Relaxed structures from a DFT study of the reaction H* + H* → H2(g) (recombinative desorption) at two neighbouring atoms of a step's edge (C-H and C-H) on H-covered 4H-SiC(0001) with bilayer steps

They can include metastable forms and reference structures, such as a clean host or a free molecule. Learned potentials proposed many of the starting structures, and made any amorphous part.

A slab (C80H64Si80), relaxed in r2SCAN+rVV10 with the first 96 atoms held:
224
Lattice="12.2996 0 0 0 21.3035 0 0 0 20" pbc="T T F"
H 0 1.775 6
H 3.075 1.775 6
H 6.15 1.775 6
H 9.225 1.775 6
H 1.537 4.438 6
H 4.612 4.438 6
H 7.687 4.438 6
H 10.762 4.438 6
H 0 7.101 6
H 3.075 7.101 6
H 6.15 7.101 6
H 9.225 7.101 6
H 1.537 9.764 6
H 4.612 9.764 6
H 7.687 9.764 6
H 10.762 9.764 6
H 0 12.427 6
H 3.075 12.427 6
H 6.15 12.427 6
H 9.225 12.427 6
H 1.537 15.09 6
H 4.612 15.09 6
H 7.687 15.09 6
H 10.762 15.09 6
H 0 17.753 6
H 3.075 17.753 6
H 6.15 17.753 6
H 9.225 17.753 6
H 1.537 20.416 6
H 4.612 20.416 6
H 7.687 20.416 6
H 10.762 20.416 6
C 0 1.775 7.08
C 3.075 1.775 7.08
C 6.15 1.775 7.08
C 9.225 1.775 7.08
C 1.537 4.438 7.08
C 4.612 4.438 7.08
C 7.687 4.438 7.08
C 10.762 4.438 7.08
C 0 7.101 7.08
C 3.075 7.101 7.08
C 6.15 7.101 7.08
C 9.225 7.101 7.08
C 1.537 9.764 7.08
C 4.612 9.764 7.08
C 7.687 9.764 7.08
C 10.762 9.764 7.08
C 0 12.427 7.08
C 3.075 12.427 7.08
C 6.15 12.427 7.08
C 9.225 12.427 7.08
C 1.537 15.09 7.08
C 4.612 15.09 7.08
C 7.687 15.09 7.08
C 10.762 15.09 7.08
C 0 17.753 7.08
C 3.075 17.753 7.08
C 6.15 17.753 7.08
C 9.225 17.753 7.08
C 1.537 20.416 7.08
C 4.612 20.416 7.08
C 7.687 20.416 7.08
C 10.762 20.416 7.08
Si 0 0 7.707
Si 3.075 0 7.707
Si 6.15 0 7.707
Si 9.225 0 7.707
Si 1.537 2.663 7.707
Si 4.612 2.663 7.707
Si 7.687 2.663 7.707
Si 10.762 2.663 7.707
Si 0 5.326 7.707
Si 3.075 5.326 7.707
Si 6.15 5.326 7.707
Si 9.225 5.326 7.707
Si 1.537 7.989 7.707
Si 4.612 7.989 7.707
Si 7.687 7.989 7.707
Si 10.762 7.989 7.707
Si 0 10.652 7.707
Si 3.075 10.652 7.707
Si 6.15 10.652 7.707
Si 9.225 10.652 7.707
Si 1.537 13.315 7.707
Si 4.612 13.315 7.707
Si 7.687 13.315 7.707
Si 10.762 13.315 7.707
Si 0 15.978 7.707
Si 3.075 15.978 7.707
Si 6.15 15.978 7.707
Si 9.225 15.978 7.707
Si 1.537 18.641 7.707
Si 4.612 18.641 7.707
Si 7.687 18.641 7.707
Si 10.762 18.641 7.707
C 0 0.007 9.546
C 3.075 0.007 9.546
C 6.15 0.007 9.546
C 9.225 0.006 9.546
C 1.538 2.65 9.578
C 4.612 2.65 9.578
C 7.687 2.65 9.578
C 10.762 2.65 9.578
C 0 5.298 9.601
C 3.075 5.298 9.601
C 6.15 5.298 9.601
C 9.225 5.298 9.601
C 1.538 7.969 9.603
C 4.612 7.969 9.603
C 7.687 7.969 9.603
C 10.762 7.969 9.603
C 0 10.644 9.608
C 3.075 10.644 9.608
C 6.15 10.644 9.608
C 9.225 10.644 9.609
C 1.538 13.321 9.595
C 4.612 13.321 9.595
C 7.687 13.321 9.595
C 10.762 13.321 9.595
C 0 15.995 9.6
C 3.075 15.995 9.6
C 6.15 15.995 9.6
C 9.225 15.995 9.6
C 1.538 18.677 9.65
C 4.612 18.677 9.65
C 7.687 18.677 9.65
C 10.762 18.677 9.65
Si 0 1.757 10.172
Si 3.075 1.757 10.172
Si 6.15 1.757 10.172
Si 9.225 1.757 10.172
Si 1.538 4.401 10.23
Si 4.612 4.401 10.23
Si 7.687 4.401 10.23
Si 10.762 4.401 10.23
Si 0 7.067 10.234
Si 3.075 7.067 10.234
Si 6.15 7.067 10.234
Si 9.225 7.067 10.234
Si 1.537 9.745 10.244
Si 4.612 9.745 10.244
Si 7.687 9.745 10.244
Si 10.762 9.745 10.244
Si 0 12.428 10.206
Si 3.075 12.428 10.206
Si 6.15 12.428 10.206
Si 9.225 12.428 10.206
Si 1.537 15.101 10.214
Si 4.612 15.101 10.214
Si 7.687 15.101 10.214
Si 10.762 15.1 10.214
Si 0 17.772 10.245
Si 3.075 17.772 10.245
Si 6.15 17.772 10.245
Si 9.225 17.772 10.245
Si 1.538 20.497 10.257
Si 4.612 20.497 10.258
Si 7.687 20.497 10.257
Si 10.762 20.497 10.257
H 0 12.463 11.698
H 3.075 12.463 11.698
H 6.15 12.463 11.698
H 9.225 12.463 11.698
H 1.537 15.093 11.704
H 4.613 15.093 11.704
H 7.687 15.093 11.704
H 10.762 15.093 11.704
H 0 17.735 11.736
H 3.075 17.735 11.736
H 6.15 17.735 11.736
H 9.225 17.735 11.736
C 0 1.589 12.048
C 3.075 1.589 12.048
C 6.15 1.589 12.048
C 9.225 1.589 12.048
C 1.537 4.295 12.117
C 4.612 4.295 12.117
C 7.687 4.295 12.117
C 10.762 4.295 12.117
C 0 6.993 12.121
C 3.075 6.993 12.121
C 6.15 6.993 12.121
C 9.225 6.993 12.121
C 1.538 9.637 12.119
C 4.612 9.637 12.119
C 7.687 9.637 12.119
C 10.762 9.637 12.119
Si 1.537 0.521 12.347
Si 4.612 0.521 12.347
Si 7.687 0.521 12.347
Si 10.762 0.521 12.347
H 1.538 10.651 12.542
H 4.612 10.652 12.542
H 7.688 10.651 12.542
H 10.762 10.651 12.542
Si 0 3.365 12.719
Si 3.075 3.365 12.719
Si 6.15 3.365 12.719
Si 9.225 3.365 12.719
Si 1.537 6.087 12.734
Si 4.612 6.087 12.734
Si 7.687 6.087 12.734
Si 10.762 6.087 12.734
Si 0 8.771 12.75
Si 3.075 8.771 12.75
Si 6.15 8.771 12.75
Si 9.225 8.77 12.75
H 1.537 21.203 13.698
H 4.612 21.203 13.698
H 7.687 21.204 13.699
H 10.763 21.202 13.698
H 0 3.352 14.209
H 3.075 3.352 14.209
H 6.15 3.352 14.209
H 9.224 3.352 14.209
H 1.538 6.094 14.225
H 4.613 6.095 14.226
H 7.687 6.095 14.226
H 10.762 6.095 14.226
H 0 8.774 14.24
H 3.075 8.774 14.24
H 6.15 8.774 14.24
H 9.225 8.774 14.24
